Relaxed structures: Pnma Co2Si(001) on P213 PdGa(100)

4 cells of Co2Si(001) on 3 of PdGa(100), with [100] along [010]; the film is strained by +1.9% and +0.2% in the plane and −0.5% along its normal. The learned potential PET-MAD placed the film on the substrate, for up to three pairs of terminations. DFT then relaxed up to 6 Å on each side of the interface, with the rest of the substrate held and the rest of the film rigid, and the same atoms of each slab alone.

The interface (64 Co, 30 Ga, 30 Pd and 32 Si atoms), relaxed in r2SCAN+rVV10:
156
Lattice="4.8894 0 0 0 14.6683 0 0 0 38.4" pbc="T T F"
Ga 1.675 1.848 6.832
Ga 1.675 6.737 6.832
Ga 1.675 11.627 6.832
Pd 0.782 4.258 6.886
Pd 0.782 9.148 6.886
Pd 0.782 14.037 6.886
Ga 3.239 4.172 7.522
Ga 3.239 9.061 7.522
Ga 3.239 13.95 7.522
Pd 4.151 1.752 7.733
Pd 4.151 6.641 7.733
Pd 4.151 11.531 7.733
Pd 1.731 0.761 9.226
Ga 0.75 3.23 9.216
Pd 1.731 5.651 9.226
Ga 0.75 8.119 9.216
Pd 1.731 10.54 9.226
Ga 0.75 13.009 9.216
Ga 4.113 0.781 10.097
Ga 4.113 5.671 10.097
Ga 4.113 10.56 10.097
Pd 3.151 3.185 10.165
Pd 3.151 8.074 10.165
Pd 3.151 12.964 10.165
Ga 1.677 1.677 11.644
Pd 0.696 4.193 11.572
Ga 1.677 6.566 11.644
Pd 0.696 9.083 11.572
Ga 1.677 11.456 11.644
Pd 0.696 13.972 11.572
Ga 3.196 4.109 12.541
Ga 3.197 9.036 12.503
Ga 3.185 13.943 12.527
Pd 4.183 1.749 12.595
Pd 4.186 6.647 12.574
Pd 4.201 11.556 12.565
Pd 1.734 5.575 14.005
Pd 1.747 10.495 13.991
Pd 1.734 0.733 14.061
Ga 0.744 3.179 14.11
Ga 0.774 8.093 14.07
Ga 0.757 13.026 14.1
Ga 4.149 5.567 14.86
Ga 4.164 10.475 14.854
Ga 4.108 0.796 15.008
Pd 3.157 8.075 14.968
Pd 3.17 12.944 14.966
Pd 3.097 3.137 15.098
Ga 1.61 6.584 16.436
Ga 1.678 11.436 16.426
Pd 0.62 4.122 16.525
Pd 0.727 9.053 16.486
Pd 0.576 14.008 16.53
Ga 1.667 1.668 16.703
Pd 4.12 6.681 17.196
Pd 4.203 11.466 17.201
Ga 3.036 4.479 17.352
Ga 2.974 13.564 17.418
Ga 3.139 9.061 17.491
Pd 4.112 1.726 17.573
Co 1.914 0.321 18.82
Co 1.917 3.107 18.803
Co 1.944 7.307 18.767
Co 1.961 10.779 18.768
Si 4.627 3.494 19.218
Si 4.61 14.598 19.2
Si 4.649 7.264 19.332
Si 4.646 10.8 19.322
Co 3.329 5.314 19.785
Co 3.33 12.764 19.805
Co 3.325 9.034 19.986
Co 3.336 1.709 20.11
Co 0.87 5.361 20.273
Co 0.868 12.727 20.264
Co 0.873 9.04 20.36
Co 0.82 1.711 20.472
Si 2.063 3.561 21.087
Si 2.075 7.183 21.072
Si 2.073 10.901 21.073
Si 2.063 14.526 21.098
Co 4.346 3.593 21.46
Co 4.348 7.184 21.485
Co 4.35 10.898 21.478
Co 4.351 14.499 21.456
Co 2.658 1.713 22.348
Co 2.685 5.38 22.298
Co 2.669 9.043 22.323
Co 2.69 12.704 22.3
Si 0.039 1.71 22.628
Si 0.126 5.378 22.603
Si 0.081 9.042 22.606
Si 0.128 12.707 22.597
Co 1.272 3.543 23.371
Co 1.279 7.211 23.369
Co 1.28 10.875 23.368
Co 1.272 14.543 23.371
Co 3.712 3.547 23.837
Co 3.71 7.211 23.843
Co 3.711 10.875 23.841
Co 3.712 14.541 23.835
Si 2.531 1.708 24.608
Si 2.531 5.375 24.608
Si 2.531 9.042 24.608
Si 2.531 12.709 24.608
Co 0.236 1.711 24.884
Co 0.236 5.378 24.884
Co 0.236 9.045 24.884
Co 0.236 12.712 24.884
Co 1.911 3.538 25.791
Co 1.911 7.205 25.791
Co 1.911 10.872 25.791
Co 1.911 14.539 25.791
Si 4.508 3.541 26.068
Si 4.508 7.208 26.068
Si 4.508 10.875 26.068
Si 4.508 14.542 26.068
Co 3.34 1.708 26.824
Co 3.34 5.375 26.824
Co 3.34 9.043 26.824
Co 3.34 12.71 26.824
Co 0.897 1.708 27.267
Co 0.897 5.375 27.267
Co 0.897 9.042 27.267
Co 0.897 12.71 27.267
Si 2.03 3.542 28.079
Si 2.03 7.209 28.079
Si 2.03 10.876 28.079
Si 2.03 14.543 28.079
Co 4.334 3.542 28.353
Co 4.334 7.209 28.353
Co 4.334 10.876 28.353
Co 4.334 14.543 28.353
Co 2.68 1.708 29.189
Co 2.68 5.375 29.189
Co 2.68 9.042 29.189
Co 2.68 12.709 29.189
Si 0.142 1.709 29.443
Si 0.142 5.376 29.443
Si 0.142 9.044 29.443
Si 0.142 12.711 29.443
Co 1.283 3.542 30.352
Co 1.283 7.209 30.352
Co 1.283 10.876 30.352
Co 1.283 14.543 30.352
Co 3.691 3.541 30.718
Co 3.691 7.208 30.718
Co 3.691 10.875 30.718
Co 3.691 14.542 30.718
Si 2.406 1.708 31.462
Si 2.406 5.375 31.462
Si 2.406 9.043 31.462
Si 2.406 12.71 31.462
Co 0.05 1.705 31.615
Co 0.05 5.372 31.615
Co 0.05 9.039 31.615
Co 0.05 12.706 31.615

The strained slab of Pnma Co2Si(001) alone (64 Co and 32 Si atoms), relaxed in r2SCAN+rVV10:
96
Lattice="4.8894 0 0 0 14.6683 0 0 0 25.6" pbc="T T F"
Co 2.017 3.541 6.466
Co 2.017 7.208 6.466
Co 2.017 10.875 6.466
Co 2.017 14.542 6.466
Si 4.541 3.541 6.633
Si 4.541 7.208 6.633
Si 4.541 10.875 6.633
Si 4.541 14.542 6.633
Co 3.321 1.707 7.424
Co 3.321 5.374 7.424
Co 3.321 9.041 7.424
Co 3.321 12.709 7.424
Co 0.824 1.707 7.722
Co 0.824 5.374 7.722
Co 0.824 9.041 7.722
Co 0.824 12.709 7.722
Si 2.009 3.541 8.647
Si 2.009 7.208 8.647
Si 2.009 10.875 8.647
Si 2.009 14.542 8.647
Co 4.353 3.541 8.923
Co 4.353 7.208 8.923
Co 4.353 10.875 8.923
Co 4.353 14.542 8.923
Co 2.696 1.707 9.786
Co 2.696 5.374 9.786
Co 2.696 9.041 9.786
Co 2.696 12.708 9.786
Si 0.117 1.707 10.041
Si 0.117 5.374 10.041
Si 0.117 9.041 10.041
Si 0.117 12.708 10.041
Co 1.273 3.541 10.856
Co 1.273 7.208 10.856
Co 1.273 10.875 10.856
Co 1.273 14.542 10.856
Co 3.719 3.541 11.303
Co 3.719 7.208 11.303
Co 3.719 10.875 11.303
Co 3.719 14.542 11.303
Si 2.53 1.706 12.072
Si 2.53 5.373 12.072
Si 2.53 9.04 12.072
Si 2.53 12.707 12.072
Co 0.235 1.709 12.349
Co 0.235 5.376 12.349
Co 0.235 9.043 12.349
Co 0.235 12.71 12.349
Co 1.91 3.536 13.255
Co 1.91 7.203 13.255
Co 1.91 10.87 13.255
Co 1.91 14.537 13.255
Si 4.506 3.539 13.532
Si 4.506 7.206 13.532
Si 4.506 10.873 13.532
Si 4.506 14.54 13.532
Co 3.339 1.706 14.288
Co 3.339 5.373 14.288
Co 3.339 9.04 14.288
Co 3.339 12.708 14.288
Co 0.896 1.706 14.732
Co 0.896 5.373 14.732
Co 0.896 9.04 14.732
Co 0.896 12.708 14.732
Si 2.029 3.54 15.543
Si 2.029 7.207 15.543
Si 2.029 10.874 15.543
Si 2.029 14.541 15.543
Co 4.333 3.54 15.817
Co 4.333 7.207 15.817
Co 4.333 10.874 15.817
Co 4.333 14.541 15.817
Co 2.679 1.706 16.653
Co 2.679 5.373 16.653
Co 2.679 9.04 16.653
Co 2.679 12.707 16.653
Si 0.141 1.707 16.907
Si 0.141 5.374 16.907
Si 0.141 9.041 16.907
Si 0.141 12.709 16.907
Co 1.282 3.54 17.817
Co 1.282 7.207 17.817
Co 1.282 10.874 17.817
Co 1.282 14.541 17.817
Co 3.69 3.539 18.182
Co 3.69 7.206 18.182
Co 3.69 10.873 18.182
Co 3.69 14.54 18.182
Si 2.405 1.706 18.926
Si 2.405 5.373 18.926
Si 2.405 9.041 18.926
Si 2.405 12.708 18.926
Co 0.049 1.703 19.079
Co 0.049 5.37 19.079
Co 0.049 9.037 19.079
Co 0.049 12.704 19.079
